Relaxed point defects in Ba4PdPt3Si4 (P-6m2)

Each is one defect in a periodic cell, named by the atoms that it adds and removes. Nearby atoms may have rearranged, and its site needn't be the most stable one. Unless it was free, the lattice is the bulk crystal's, which may come from another functional.

One Ba vacancy (Ba15Pd4Pt12Si16), relaxed in r2SCAN:
47
Lattice="-8.3687 0 -5.0782 -4.1843 7.2475 -10.1564 -4.1843 7.2475 -30.4693" pbc="T T T"
Pt -14.737 11.06 -40.766
Si -10.478 13.328 -40.583
Si -14.724 13.432 -40.645
Ba -12.656 12.014 -38.078
Ba -8.426 12.094 -38.129
Pt -10.398 10.718 -35.57
Pd -12.596 7.341 -35.541
Si -12.601 9.763 -35.498
Pt -14.67 10.941 -35.433
Ba -10.335 8.471 -33.004
Ba -8.265 12.011 -32.998
Si -12.399 9.773 -30.468
Pt -10.273 10.88 -30.499
Pt -8.363 7.235 -30.375
Si -8.274 9.596 -30.396
Ba -10.445 8.491 -27.891
Ba -6.236 8.471 -27.886
Si -6.299 5.884 -25.425
Si -10.321 6.115 -25.42
Pd -12.54 7.242 -25.35
Pt -8.251 7.301 -25.355
Pd -4.302 7.324 -25.391
Si -8.42 9.722 -25.361
Pt -6.225 10.779 -25.412
Si -12.53 9.731 -25.335
Ba -8.284 4.844 -22.888
Ba -10.498 8.486 -22.857
Ba -6.272 8.486 -22.846
Pt -8.333 7.374 -20.377
Si -10.158 5.88 -20.34
Si -6.315 6.011 -20.321
Ba -6.393 8.489 -17.965
Ba -8.403 4.788 -17.774
Ba -4.141 4.923 -17.694
Si -10.618 5.95 -15.38
Pt -8.645 7.279 -15.399
Si -6.594 6.085 -15.304
Pt -6.279 3.739 -15.241
Ba -4.361 5.096 -12.878
Ba -8.423 5.018 -12.725
Si -4.328 2.562 -10.265
Si -8.519 2.604 -10.246
Pt -2.15 3.571 -10.209
Pt -6.417 3.677 -10.228
Ba -6.576 1.176 -7.805
Si -4.058 2.374 -5.065
Pd -1.889 1.084 -4.623

One Pd vacancy (Ba16Pd3Pt12Si16), relaxed in r2SCAN:
47
Lattice="-8.3687 0 -5.0782 -4.1843 7.2475 -10.1564 -4.1843 7.2475 -30.4693" pbc="T T T"
Si -14.638 13.192 -40.708
Ba -12.647 12.115 -38.076
Pt -10.407 10.972 -35.57
Si -12.551 10.01 -35.499
Ba -10.497 8.413 -33.099
Ba -8.399 12.096 -33.023
Ba -6.288 8.411 -32.919
Pt -8.475 7.276 -30.507
Si -12.54 9.645 -30.547
Si -8.407 9.674 -30.512
Pt -10.466 10.865 -30.498
Pt -6.361 10.925 -30.468
Ba -10.452 8.442 -27.971
Ba -6.249 8.462 -28.036
Pd -4.176 7.195 -25.468
Si -10.406 6.065 -25.358
Si -6.373 6.117 -25.44
Pd -12.521 7.266 -25.391
Pt -8.395 7.378 -25.414
Si -12.503 9.698 -25.424
Si -8.24 9.737 -25.391
Ba -6.241 8.475 -22.857
Ba -8.358 4.926 -22.803
Ba -10.468 8.47 -22.811
Pt -10.389 3.665 -20.313
Si -6.27 6.044 -20.313
Pt -8.377 7.246 -20.284
Si -10.47 6.06 -20.235
Ba -8.282 4.793 -17.823
Ba -4.15 4.852 -17.769
Ba -6.277 8.421 -17.759
Si -10.16 5.868 -15.283
Pt -6.177 3.535 -15.212
Si -6.258 5.917 -15.185
Pt -8.255 7.244 -15.212
Pd -4.225 7.281 -15.158
Ba -8.384 4.732 -12.706
Ba -4.164 4.852 -12.59
Pt -2.088 3.523 -10.158
Si -6.598 5.854 -10.156
Si -4.194 2.377 -10.114
Si -8.447 2.47 -10.074
Pt -6.305 3.518 -10.118
Ba -4.229 4.844 -7.706
Ba -6.331 1.198 -7.527
Si -4.256 2.375 -5.078
Pt -2.202 3.56 -5.078

One Pt vacancy (Ba16Pd4Pt11Si16), relaxed in r2SCAN:
47
Lattice="-8.3687 0 -5.0782 -4.1843 7.2475 -10.1564 -4.1843 7.2475 -30.4693" pbc="T T T"
Si -14.713 13.21 -40.6
Si -10.612 13.289 -40.526
Ba -12.583 12.022 -37.958
Ba -8.451 12.059 -37.955
Si -12.881 9.476 -35.539
Ba -10.535 8.436 -33.113
Ba -8.429 12.019 -33.107
Pt -10.455 10.776 -30.552
Pt -8.512 7.194 -30.461
Pd -12.509 7.385 -30.482
Si -8.403 9.569 -30.539
Si -12.648 9.823 -30.512
Pt -6.417 10.868 -30.501
Ba -10.518 8.457 -27.926
Ba -6.389 8.486 -27.913
Si -10.504 6.026 -25.44
Pt -8.475 7.331 -25.375
Si -12.527 9.724 -25.376
Si -8.341 9.708 -25.356
Si -6.302 6.374 -25.342
Ba -8.349 4.829 -22.999
Ba -10.441 8.464 -22.843
Ba -6.27 8.537 -22.796
Si -6.32 5.918 -20.378
Pt -10.517 3.765 -20.332
Si -10.268 6.113 -20.318
Pd -12.451 7.133 -20.277
Pd -4.239 7.239 -20.332
Pt -8.253 7.324 -20.299
Ba -8.353 4.848 -17.756
Ba -4.183 4.819 -17.82
Ba -6.184 8.396 -17.812
Pt -6.236 3.622 -15.222
Si -10.461 5.938 -15.163
Si -6.266 6 -15.238
Pt -8.372 7.128 -15.221
Ba -8.396 4.785 -12.653
Ba -4.2 4.851 -12.633
Si -8.314 2.322 -10.09
Si -4.274 2.451 -10.077
Pt -10.368 3.577 -10.112
Pt -2.142 3.562 -10.112
Pt -6.325 3.655 -10.051
Pd -4.255 7.103 -10.104
Ba -6.273 1.202 -7.482
Si -3.892 2.215 -5.129
Ba -2.121 1.093 -2.538

One Si vacancy (Ba16Pd4Pt12Si15), relaxed in r2SCAN:
47
Lattice="-8.3687 0 -5.0782 -4.1843 7.2475 -10.1564 -4.1843 7.2475 -30.4693" pbc="T T T"
Si -14.609 13.225 -40.444
Ba -8.34 12.068 -38.045
Ba -12.603 12.096 -37.869
Si -12.432 9.574 -35.549
Si -8.384 9.622 -35.5
Pt -10.429 10.837 -35.507
Pt -6.336 10.833 -35.501
Ba -10.464 8.401 -32.974
Ba -8.35 12.055 -32.856
Si -12.508 9.697 -30.471
Pt -6.295 10.384 -30.474
Pt -14.582 10.877 -30.523
Pt -10.473 10.879 -30.476
Pt -8.365 7.177 -30.403
Pd -12.501 7.258 -30.412
Si -8.507 9.553 -30.416
Ba -6.24 8.418 -27.924
Ba -10.46 8.417 -27.772
Si -8.363 9.875 -25.459
Pt -7.963 7.537 -25.391
Si -12.555 9.818 -25.377
Si -6.183 5.963 -25.329
Ba -8.448 4.846 -23.056
Ba -10.435 8.468 -23.009
Ba -6.26 8.507 -22.873
Si -10.466 6.014 -20.503
Si -6.485 5.994 -20.413
Pd -12.52 7.328 -20.364
Pt -8.456 7.315 -20.376
Pd -4.591 7.459 -20.314
Ba -4.169 4.881 -17.966
Ba -8.39 4.869 -17.809
Ba -6.295 8.485 -17.773
Pt -6.279 3.682 -15.284
Si -6.229 6.062 -15.3
Pt -10.484 3.665 -15.241
Si -10.405 6.055 -15.233
Pt -8.316 7.249 -15.23
Ba -8.371 4.858 -12.658
Ba -4.163 4.881 -12.717
Si -4.169 2.456 -10.195
Pt -6.274 3.558 -10.171
Pd -4.216 7.152 -10.153
Si -8.403 2.51 -10.105
Si -6.341 5.913 -10.071
Ba -6.266 1.192 -7.646
Ba -2.091 1.149 -2.527
